Relaxed structures: P63/mmc Mg(10-10) on Fd-3m YPt2(111)

3 cells of Mg(10-10) on 2 of YPt2(111), with [0001] along [10-1]; the film is strained by +3.1% and −0.8% in the plane and −0.4% along its normal. The learned potential PET-MAD placed the film on the substrate, for up to three pairs of terminations. DFT then relaxed up to 6 Å on each side of the interface, with the rest of the substrate held and the rest of the film rigid, and the same atoms of each slab alone.

The interface (Mg30Pt24Y12), relaxed in r2SCAN+rVV10:
66
Lattice="5.3971 0 0 0 9.348 0 0 0 38.4" pbc="T T F"
Y 0.006 0 6.882
Y 2.705 4.674 6.882
Pt 5.389 3.107 7.233
Pt 2.691 7.782 7.233
Y 2.701 1.556 8.019
Y 0.002 6.23 8.019
Pt 0.004 1.564 9.519
Pt 1.34 3.899 9.514
Pt 4.046 3.888 9.513
Pt 2.703 6.238 9.519
Pt 1.347 8.562 9.513
Pt 4.039 8.573 9.514
Y 2.7 1.56 11.249
Y 0.002 6.234 11.249
Pt 0 0 11.713
Pt 2.699 4.674 11.713
Y 0 3.116 12.264
Y 2.699 7.79 12.264
Pt 1.337 0.777 13.925
Pt 4.038 0.774 13.908
Pt 2.687 3.114 13.891
Pt 4.042 5.445 13.913
Pt 1.348 5.456 13.902
Pt 5.388 7.788 13.922
Y 5.388 3.119 15.558
Y 2.705 7.779 15.56
Pt 2.697 1.593 16.085
Pt 0.011 6.195 16.098
Y 0.009 0.008 16.745
Y 2.684 4.674 16.759
Pt 2.781 9.333 18.231
Pt 1.314 2.293 18.288
Pt 4.048 2.413 18.276
Pt 0.088 4.67 18.332
Pt 3.971 6.928 18.274
Pt 1.279 7.114 18.295
Mg 2.76 4.669 19.779
Mg 5.353 9.346 19.775
Mg 2.672 1.537 20.397
Mg 2.648 7.815 20.437
Mg 0.071 3.112 20.547
Mg 0.044 6.246 20.507
Mg 3.696 0.005 22.73
Mg 3.435 3.172 22.731
Mg 3.443 6.174 22.735
Mg 0.871 1.554 23.302
Mg 0.882 7.806 23.304
Mg 0.753 4.667 23.368
Mg 3.484 1.56 25.302
Mg 3.484 4.676 25.302
Mg 3.484 7.792 25.302
Mg 0.785 0.002 26.205
Mg 0.785 3.118 26.205
Mg 0.785 6.234 26.205
Mg 3.488 0.003 28.059
Mg 3.488 3.119 28.059
Mg 3.488 6.235 28.059
Mg 0.789 1.56 28.893
Mg 0.789 4.676 28.893
Mg 0.789 7.792 28.893
Mg 3.49 1.558 30.839
Mg 3.49 4.674 30.839
Mg 3.49 7.79 30.839
Mg 0.792 0.001 31.565
Mg 0.792 3.117 31.565
Mg 0.792 6.233 31.565

The strained slab of P63/mmc Mg(10-10) alone (Mg30), relaxed in r2SCAN+rVV10:
30
Lattice="5.3971 0 0 0 9.348 0 0 0 25.6" pbc="T T F"
Mg 3.504 1.549 6.992
Mg 3.502 4.663 6.989
Mg 3.502 7.78 6.987
Mg 0.804 3.106 7.714
Mg 0.798 6.221 7.713
Mg 0.802 9.336 7.717
Mg 3.49 3.108 9.664
Mg 3.486 6.224 9.661
Mg 3.489 9.339 9.663
Mg 0.787 1.55 10.494
Mg 0.784 4.667 10.495
Mg 0.788 7.781 10.496
Mg 3.482 1.55 12.349
Mg 3.482 4.666 12.349
Mg 3.482 7.782 12.349
Mg 0.784 3.108 13.252
Mg 0.784 6.224 13.252
Mg 0.784 9.34 13.252
Mg 3.486 3.108 15.106
Mg 3.486 6.224 15.106
Mg 3.486 9.34 15.106
Mg 0.788 1.55 15.94
Mg 0.788 4.666 15.94
Mg 0.788 7.782 15.94
Mg 3.488 1.548 17.886
Mg 3.488 4.663 17.886
Mg 3.488 7.779 17.886
Mg 0.79 3.106 18.613
Mg 0.79 6.222 18.613
Mg 0.79 9.338 18.613

The interface (Mg30Pt24Y12), relaxed in r2SCAN+rVV10:
66
Lattice="5.3971 0 0 0 9.348 0 0 0 38.4" pbc="T T F"
Pt 2.698 0.035 6.933
Pt 1.375 2.329 6.928
Pt 4.025 2.327 6.926
Pt 0 4.708 6.933
Pt 1.327 7.001 6.926
Pt 4.074 7.003 6.928
Y 0.002 0.003 8.038
Y 2.701 4.676 8.038
Pt 5.396 3.114 9.053
Pt 2.697 7.788 9.053
Y 2.7 1.558 9.506
Y 0.001 6.232 9.506
Pt 0 1.558 11.207
Pt 1.349 3.895 11.207
Pt 4.048 3.895 11.207
Pt 2.699 6.232 11.207
Pt 1.349 8.569 11.207
Pt 4.048 8.569 11.207
Y 2.699 1.558 12.859
Y 0 6.232 12.859
Pt 5.392 0.005 13.392
Pt 2.702 4.676 13.384
Y 0.001 3.12 13.856
Y 2.7 7.793 13.861
Pt 1.391 0.775 15.59
Pt 4.049 0.773 15.625
Pt 2.715 3.077 15.572
Pt 1.307 5.427 15.576
Pt 4.046 5.473 15.594
Pt 0.024 7.756 15.575
Y 5.372 3.076 17.06
Y 2.742 7.771 17.073
Y 2.651 4.658 17.942
Pt 5.393 6.234 18.037
Y 0.073 9.306 17.971
Pt 2.692 1.584 18.112
Mg 4.42 1.798 20.186
Mg 4.74 4.694 20.212
Mg 4.326 7.525 20.21
Mg 2.109 0.075 20.418
Mg 1.8 2.981 20.442
Mg 1.631 6.446 20.358
Mg 5.225 9.347 22.487
Mg 5.216 3.128 22.712
Mg 5.225 6.238 22.759
Mg 2.53 4.696 23.094
Mg 2.525 7.815 23.218
Mg 2.525 1.562 23.284
Mg 5.139 1.568 25.221
Mg 5.139 4.684 25.221
Mg 5.139 7.8 25.221
Mg 2.441 0.01 26.125
Mg 2.441 3.126 26.125
Mg 2.441 6.242 26.125
Mg 5.143 0.01 27.978
Mg 5.143 3.126 27.978
Mg 5.143 6.242 27.978
Mg 2.445 1.568 28.813
Mg 2.445 4.684 28.813
Mg 2.445 7.8 28.813
Mg 5.145 1.565 30.758
Mg 5.145 4.681 30.758
Mg 5.145 7.798 30.758
Mg 2.447 0.008 31.485
Mg 2.447 3.124 31.485
Mg 2.447 6.24 31.485

The interface (Mg30Pt24Y12), relaxed in r2SCAN+rVV10:
66
Lattice="5.3971 0 0 0 9.348 0 0 0 40.32" pbc="T T F"
Pt 0.01 3.133 7.392
Pt 2.709 7.807 7.392
Y 2.689 1.531 7.953
Y 5.387 6.205 7.953
Pt 5.19 1.568 9.632
Pt 1.435 3.705 9.643
Pt 4.157 4.058 9.637
Pt 2.491 6.242 9.632
Pt 4.134 8.379 9.643
Pt 1.458 8.732 9.637
Y 2.7 1.555 11.281
Y 0.002 6.229 11.281
Pt 2.696 4.673 11.794
Pt 5.394 9.347 11.794
Y 0.001 3.113 12.339
Y 2.7 7.787 12.339
Pt 1.349 0.779 13.975
Pt 4.048 0.779 13.975
Pt 2.699 3.116 13.975
Pt 1.349 5.453 13.975
Pt 4.048 5.453 13.975
Pt 0 7.79 13.975
Y 5.385 3.132 15.659
Y 2.696 7.769 15.681
Pt 2.706 1.548 16.167
Pt 0 6.259 16.199
Y 5.394 0.019 16.517
Y 2.689 4.669 16.61
Pt 1.301 2.326 18.331
Pt 3.987 2.353 18.389
Pt 5.371 4.669 18.404
Pt 4.02 6.993 18.44
Pt 2.67 9.331 18.381
Pt 1.333 6.986 18.451
Y 5.374 9.317 19.593
Y 2.665 4.701 19.773
Mg 5.318 3.038 20.593
Mg 2.697 1.569 20.739
Mg 5.389 6.232 20.841
Mg 2.663 7.839 20.836
Mg 0.497 0.576 22.573
Mg 1.515 3.992 22.698
Mg 3.447 6.274 23.696
Mg 4.063 3.124 23.772
Mg 3.305 0.062 23.919
Mg 0.721 7.989 24.91
Mg 1.056 1.856 25.111
Mg 0.783 4.995 25.2
Mg 3.55 1.732 26.816
Mg 3.55 4.849 26.816
Mg 3.55 7.965 26.816
Mg 0.851 0.174 27.72
Mg 0.851 3.291 27.72
Mg 0.851 6.407 27.72
Mg 3.554 0.175 29.573
Mg 3.554 3.291 29.573
Mg 3.554 6.407 29.573
Mg 0.856 1.732 30.407
Mg 0.856 4.848 30.407
Mg 0.856 7.964 30.407
Mg 3.556 1.73 32.353
Mg 3.556 4.846 32.353
Mg 3.556 7.962 32.353
Mg 0.858 0.173 33.08
Mg 0.858 3.289 33.08
Mg 0.858 6.405 33.08
